Relaxed surfaces of B4C36Zr21Sc15 (P4mm)

Miller indices refer to the conventional cell with roughly a = 6.7 Å, c = 21.9 Å. A slab's termination, or an adsorbate's site, needn't be the most stable one. Unless it was free, the lattice is the bulk crystal's, which may come from another functional.

A (001) slab (4 B, 36 C, 15 Sc and 21 Zr atoms), relaxed in r2SCAN with the first 40 atoms held:
76
Lattice="6.6549 0 0 0 6.6549 0 0 0 34.6756" pbc="T T F"
Sc 0 0 6.296
Sc 3.327 0 6.307
C 1.686 1.686 6.331
C 4.969 1.686 6.331
Sc 0 3.327 6.307
Zr 3.327 3.327 6.312
C 1.686 4.969 6.331
C 4.969 4.969 6.331
C 0 0 8.642
Zr 1.658 1.658 8.604
Zr 4.997 1.658 8.604
C 3.327 3.327 8.607
Zr 1.658 4.997 8.604
Zr 4.997 4.997 8.604
C 3.327 0 8.663
C 0 3.327 8.663
Zr 0 0 10.976
Zr 3.327 0 10.97
C 1.665 1.665 10.996
C 4.99 1.665 10.996
Zr 0 3.327 10.97
Zr 3.327 3.327 10.978
C 1.665 4.99 10.996
C 4.99 4.99 10.996
C 0 0 13.338
Zr 1.659 1.659 13.338
Zr 4.996 1.659 13.338
C 3.327 3.327 13.349
Zr 1.659 4.996 13.338
Zr 4.996 4.996 13.338
C 3.327 0 13.364
C 0 3.327 13.364
Sc 0 0 15.688
Zr 3.327 0 15.679
C 1.673 1.673 15.724
C 4.982 1.673 15.724
Zr 0 3.327 15.679
Zr 3.327 3.327 15.674
C 1.673 4.982 15.724
C 4.982 4.982 15.724
Zr 1.659 1.659 18.005
Zr 4.996 1.659 18.005
Zr 1.659 4.996 18.005
Zr 4.996 4.996 18.005
C 0 0 18.112
C 3.327 0 18.088
C 0 3.327 18.088
C 3.327 3.327 18.093
Sc 0 0 20.299
Sc 3.327 0 20.286
Sc 0 3.327 20.286
Sc 3.327 3.327 20.276
C 1.668 1.668 20.478
C 4.987 1.668 20.478
C 1.668 4.987 20.478
C 4.987 4.987 20.478
B 1.66 1.66 21.936
B 4.995 1.66 21.936
B 1.66 4.995 21.936
B 4.995 4.995 21.936
C 1.657 1.657 23.388
C 4.998 1.657 23.388
C 1.657 4.998 23.388
C 4.998 4.998 23.388
Sc 3.327 3.327 23.64
Zr 0 0 23.656
Sc 3.327 0 23.678
Sc 0 3.327 23.678
C 0 0 25.696
C 3.327 3.327 25.747
C 3.327 0 25.796
Sc 1.683 1.683 25.847
Sc 4.972 1.683 25.847
C 0 3.327 25.796
Sc 1.683 4.972 25.847
Sc 4.972 4.972 25.847

A (001) slab with F added as an adsorbate (4 B, 36 C, 1 F, 15 Sc and 21 Zr atoms), relaxed in r2SCAN with the first 40 atoms held:
77
Lattice="6.6549 0 0 0 6.6549 0 0 0 34.6756" pbc="T T F"
Sc 0 0 6.296
Sc 3.327 0 6.307
C 1.686 1.686 6.331
C 4.969 1.686 6.331
Sc 0 3.327 6.307
Zr 3.327 3.327 6.312
C 1.686 4.969 6.331
C 4.969 4.969 6.331
C 0 0 8.642
Zr 1.658 1.658 8.604
Zr 4.997 1.658 8.604
C 3.327 3.327 8.607
Zr 1.658 4.997 8.604
Zr 4.997 4.997 8.604
C 3.327 0 8.663
C 0 3.327 8.663
Zr 0 0 10.976
Zr 3.327 0 10.97
C 1.665 1.665 10.996
C 4.99 1.665 10.996
Zr 0 3.327 10.97
Zr 3.327 3.327 10.978
C 1.665 4.99 10.996
C 4.99 4.99 10.996
C 0 0 13.338
Zr 1.659 1.659 13.338
Zr 4.996 1.659 13.338
C 3.327 3.327 13.349
Zr 1.659 4.996 13.338
Zr 4.996 4.996 13.338
C 3.327 0 13.364
C 0 3.327 13.364
Sc 0 0 15.688
Zr 3.327 0 15.679
C 1.673 1.673 15.724
C 4.982 1.673 15.724
Zr 0 3.327 15.679
Zr 3.327 3.327 15.674
C 1.673 4.982 15.724
C 4.982 4.982 15.724
Zr 1.659 1.659 18.014
Zr 4.996 1.658 18.006
Zr 1.658 4.996 18.006
Zr 4.996 4.996 18.013
C 3.33 3.33 18.09
C 6.653 3.329 18.086
C 3.329 6.653 18.086
C 6.653 6.653 18.11
Sc 0.001 0.001 20.311
Sc 3.326 0.001 20.294
Sc 0.001 3.326 20.294
Sc 3.326 3.326 20.283
C 1.668 1.668 20.398
C 4.986 1.668 20.497
C 1.668 4.986 20.497
C 4.987 4.987 20.469
B 1.657 1.657 21.855
B 4.999 4.999 21.929
B 4.998 1.657 21.958
B 1.657 4.998 21.958
C 1.657 1.657 23.292
C 4.996 1.66 23.406
C 1.66 4.996 23.406
C 4.999 4.999 23.374
Zr 0.009 0.009 23.675
Sc 3.315 0.012 23.697
Sc 0.012 3.315 23.697
Sc 3.312 3.312 23.677
C 6.641 6.641 25.694
C 3.357 3.357 25.771
C 6.629 3.372 25.79
C 3.372 6.629 25.79
Sc 4.969 1.687 25.909
Sc 1.687 4.969 25.909
Sc 4.975 4.975 25.888
Sc 1.667 1.667 26.195
F 1.558 1.558 28.049

A (001) slab with F added as an adsorbate (4 B, 36 C, 1 F, 15 Sc and 21 Zr atoms), relaxed in r2SCAN with the first 40 atoms held:
77
Lattice="6.6549 0 0 0 6.6549 0 0 0 34.6756" pbc="T T F"
Sc 0 0 6.296
Sc 3.327 0 6.307
C 1.686 1.686 6.331
C 4.969 1.686 6.331
Sc 0 3.327 6.307
Zr 3.327 3.327 6.312
C 1.686 4.969 6.331
C 4.969 4.969 6.331
C 0 0 8.642
Zr 1.658 1.658 8.604
Zr 4.997 1.658 8.604
C 3.327 3.327 8.607
Zr 1.658 4.997 8.604
Zr 4.997 4.997 8.604
C 3.327 0 8.663
C 0 3.327 8.663
Zr 0 0 10.976
Zr 3.327 0 10.97
C 1.665 1.665 10.996
C 4.99 1.665 10.996
Zr 0 3.327 10.97
Zr 3.327 3.327 10.978
C 1.665 4.99 10.996
C 4.99 4.99 10.996
C 0 0 13.338
Zr 1.659 1.659 13.338
Zr 4.996 1.659 13.338
C 3.327 3.327 13.349
Zr 1.659 4.996 13.338
Zr 4.996 4.996 13.338
C 3.327 0 13.364
C 0 3.327 13.364
Sc 0 0 15.688
Zr 3.327 0 15.679
C 1.673 1.673 15.724
C 4.982 1.673 15.724
Zr 0 3.327 15.679
Zr 3.327 3.327 15.674
C 1.673 4.982 15.724
C 4.982 4.982 15.724
Zr 1.659 1.658 18.012
Zr 4.996 1.658 18.012
Zr 1.659 4.996 18.01
Zr 4.996 4.996 18.01
C 0 3.328 18.083
C 3.327 3.328 18.092
C 0 6.654 18.107
C 3.327 6.654 18.089
Sc 0 0.002 20.306
Sc 3.327 0 20.298
Sc 0 3.324 20.286
Sc 3.327 3.325 20.289
C 1.667 1.668 20.46
C 4.988 1.668 20.46
C 1.667 4.986 20.47
C 4.988 4.986 20.47
B 1.657 1.645 21.922
B 4.998 1.645 21.922
B 1.674 4.987 21.929
B 4.981 4.987 21.929
C 1.669 1.636 23.37
C 4.986 1.636 23.37
C 1.685 4.974 23.374
C 4.97 4.974 23.374
Sc 0 3.292 23.628
Zr 0 6.632 23.594
Sc 3.327 0.016 23.748
Sc 3.327 3.264 23.724
C 0 6.559 25.579
C 0 3.428 25.684
C 3.327 3.314 25.843
Sc 1.676 4.952 25.852
Sc 4.978 4.952 25.852
C 3.327 6.651 25.873
Sc 1.559 1.656 26.076
Sc 5.096 1.656 26.076
F 0 1.571 27.548
